Relaxed surfaces of Ni3Ta2Se8 (Pbam)

Miller indices refer to the conventional cell with roughly a = 10.7 Å, b = 14.9 Å, c = 3.5 Å. A slab's termination, or an adsorbate's site, needn't be the most stable one. Unless it was free, the lattice is the bulk crystal's, which may come from another functional.

A (110) slab (12 Ni, 32 Se and 8 Ta atoms), relaxed in r2SCAN+rVV10:
52
Lattice="3.4537 0 0 0 18.1662 0 0 0 33.5788" pbc="T T F"
Ni 0 15.62 7.549
Se 1.727 14.053 7.572
Se 1.727 17.172 7.81
Ta 1.727 15.471 9.727
Se 1.727 1.912 9.852
Se 0 4.92 10.596
Se 0 13.798 10.648
Se 0 16.995 10.926
Ni 0 1.24 11.303
Se 0 8.07 11.338
Ta 1.727 3.477 11.859
Se 1.727 11.032 11.997
Ni 0 15.244 12.455
Ni 0 6.125 12.585
Se 1.727 1.173 12.901
Ta 1.727 8.766 13.142
Ni 0 11.045 13.599
Se 0 4.095 13.697
Se 0 13.484 13.973
Se 0 16.661 14.295
Se 0 7.409 14.512
Se 1.727 10.429 15.079
Ta 1.727 14.975 15.22
Ni 0 3.601 16.088
Se 1.727 1.998 16.211
Se 1.727 5.134 16.57
Se 1.727 13.202 17.009
Se 1.727 16.337 17.368
Ni 0 14.735 17.491
Ta 1.727 3.36 18.359
Se 1.727 7.906 18.5
Se 0 10.927 19.067
Se 0 1.675 19.284
Se 0 4.852 19.606
Se 0 14.24 19.882
Ni 0 7.291 19.979
Ta 1.727 9.569 20.437
Se 1.727 17.162 20.678
Ni 0 12.21 20.993
Ni 0 3.091 21.124
Se 1.727 7.304 21.582
Ta 1.727 14.859 21.72
Se 0 10.266 22.241
Ni 0 17.096 22.276
Se 0 1.341 22.653
Se 0 4.537 22.93
Se 0 13.415 22.983
Se 1.727 16.423 23.727
Ta 1.727 2.865 23.852
Se 1.727 1.164 25.769
Ni 0 2.716 26.03
Se 1.727 4.282 26.006

A (100) slab (6 Ni, 16 Se and 4 Ta atoms), relaxed in r2SCAN+rVV10:
26
Lattice="3.4537 0 0 0 14.7981 0 0 0 29.4987" pbc="T T F"
Se 1.727 12.878 7.478
Ni 0 11.593 8.373
Se 1.727 10.491 9.492
Se 0 0.098 9.805
Ta 1.727 12.993 10.055
Se 0 12.448 11.915
Ni 0 14.755 12.116
Se 0 2.27 12.226
Se 1.727 9.374 12.853
Ni 0 10.742 13.68
Ta 1.727 1.789 14.105
Se 0 14.693 14.422
Se 1.727 4.29 14.524
Se 1.727 11.689 14.975
Se 0 7.294 15.077
Ta 1.727 9.188 15.394
Ni 0 3.343 15.819
Se 1.727 1.975 16.645
Se 0 9.669 17.272
Ni 0 7.356 17.383
Se 0 5.049 17.584
Ta 1.727 5.594 19.444
Se 0 7.497 19.694
Se 1.727 3.092 20.007
Ni 0 4.194 21.126
Se 1.727 5.479 22.02

A (120) slab (12 Ni, 32 Se and 8 Ta atoms), relaxed in r2SCAN+rVV10 with the first 28 atoms held:
52
Lattice="3.4537 0 0 0 25.7507 0 0 0 30.9685" pbc="T T F"
Se 1.727 12.692 11.483
Ni 0 8.683 12.494
Se 1.727 4.674 13.505
Ni 0 16.055 13.638
Se 1.727 17.657 13.581
Se 0 10.654 13.73
Se 0 1.652 13.779
Se 0 24.039 14.087
Se 1.727 14.591 14.298
Se 1.727 20.95 14.411
Se 0 7.565 14.528
Ni 0 5.164 15.031
Ta 1.727 9.393 15.176
Ta 1.727 2.883 15.279
Ni 0 0.119 15.522
Ta 1.727 23.106 15.765
Ta 1.727 16.596 15.868
Ni 0 20.826 16.013
Se 0 18.425 16.516
Se 1.727 5.04 16.632
Se 1.727 11.398 16.745
Se 0 1.951 16.957
Se 0 15.335 17.314
Se 0 24.337 17.264
Ni 0 9.934 17.406
Se 1.727 8.333 17.463
Se 1.727 21.315 17.539
Ni 0 17.306 18.55
Se 1.727 8.924 7.451
Se 1.727 21.87 7.545
Ni 0 7.375 7.737
Se 0 18.764 7.76
Se 0 15.482 8.05
Se 1.727 5.908 8.29
Se 1.727 12.36 8.363
Ni 0 22.158 9.091
Ta 1.727 19.972 9.276
Ni 0 17.28 9.537
Ta 1.727 14.513 9.717
Ta 1.727 7.974 9.83
Ni 0 12.216 9.957
Se 0 9.813 10.448
Se 1.727 22.155 10.662
Se 0 19.091 10.978
Se 0 15.709 11.238
Se 0 6.716 11.276
Se 0 19.226 19.828
Se 0 16.042 20.484
Ta 1.727 17.85 21.167
Se 1.727 19.791 22.865
Ni 0 18.292 23.32
Se 1.727 16.733 23.49

A (010) slab (6 Ni, 16 Se and 4 Ta atoms), relaxed in r2SCAN+rVV10:
26
Lattice="3.4537 0 0 0 10.537 0 0 0 30.8348" pbc="T T F"
Se 1.727 2.647 7.495
Ni 0 3.773 8.591
Se 0 0.233 9.451
Se 1.727 4.674 9.874
Ta 1.727 2.088 10.004
Se 0 8.25 11.558
Ni 0 0.043 11.758
Se 0 2.353 11.903
Ta 1.727 8.41 13.48
Se 1.727 5.868 13.597
Se 0 10.266 14.054
Se 1.727 2.672 14.876
Ni 0 6.671 14.986
Ni 0 1.402 15.849
Se 1.727 7.94 15.959
Se 0 4.997 16.781
Se 1.727 0.599 17.238
Ta 1.727 3.142 17.355
Se 0 7.621 18.932
Ni 0 5.311 19.077
Se 0 2.982 19.277
Ta 1.727 7.357 20.831
Se 1.727 9.943 20.961
Se 0 5.501 21.384
Ni 0 9.041 22.244
Se 1.727 7.916 23.34

A (110) slab (18 Ni, 48 Se and 12 Ta atoms), relaxed in r2SCAN+rVV10 with the first 32 atoms held:
78
Lattice="3.4537 0 0 0 18.1662 0 0 0 42.1621" pbc="T T F"
Ni 0 3.598 16.033
Se 1.727 1.998 16.168
Se 1.727 5.127 16.513
Se 1.727 13.208 17.066
Se 1.727 16.338 17.411
Ni 0 14.737 17.545
Ta 1.727 3.365 18.316
Se 1.727 7.955 18.394
Se 0 10.975 19.118
Se 0 1.694 19.259
Se 0 4.873 19.537
Ni 0 7.304 19.862
Se 0 14.25 19.949
Ta 1.727 9.537 20.389
Se 1.727 17.19 20.698
Ni 0 3.141 21.081
Ni 0 12.224 21.081
Se 1.727 7.257 21.464
Ta 1.727 14.91 21.773
Se 0 10.198 22.213
Ni 0 17.143 22.3
Se 0 1.408 22.625
Se 0 4.587 22.903
Se 0 13.472 23.044
Ta 1.727 2.916 23.846
Se 1.727 16.493 23.768
Ni 0 9.71 24.617
Se 1.727 8.11 24.751
Se 1.727 11.239 25.096
Se 1.727 1.154 25.649
Se 1.727 4.283 25.994
Ni 0 2.683 26.129
Se 1.727 14.025 7.611
Ni 0 15.591 7.577
Se 1.727 17.146 7.828
Se 1.727 1.899 9.826
Ta 1.727 15.458 9.755
Se 0 4.929 10.56
Se 0 13.794 10.691
Se 0 16.986 10.949
Ni 0 1.236 11.284
Se 0 8.09 11.325
Ta 1.727 3.479 11.819
Se 1.727 11.048 12.017
Ni 0 15.244 12.495
Ni 0 6.133 12.553
Se 1.727 1.182 12.881
Ta 1.727 8.772 13.137
Ni 0 11.047 13.62
Se 0 4.098 13.653
Se 0 13.485 14.016
Se 0 16.664 14.335
Se 0 7.402 14.491
Se 1.727 10.417 15.092
Ta 1.727 14.976 15.263
Ta 1.727 9.472 26.899
Se 1.727 14.03 27.07
Se 0 17.045 27.671
Se 0 7.784 27.828
Se 0 10.962 28.146
Se 0 2.183 28.509
Ni 0 13.401 28.542
Ta 1.727 15.675 29.025
Se 1.727 5.099 29.281
Ni 0 0.148 29.609
Ni 0 9.203 29.668
Se 1.727 13.399 30.145
Ta 1.727 2.802 30.343
Se 0 16.357 30.837
Ni 0 5.045 30.878
Se 0 7.461 31.213
Se 0 10.653 31.471
Se 0 1.352 31.602
Se 1.727 4.382 32.336
Ta 1.727 8.989 32.407
Se 1.727 7.301 34.334
Ni 0 8.856 34.585
Se 1.727 10.422 34.551
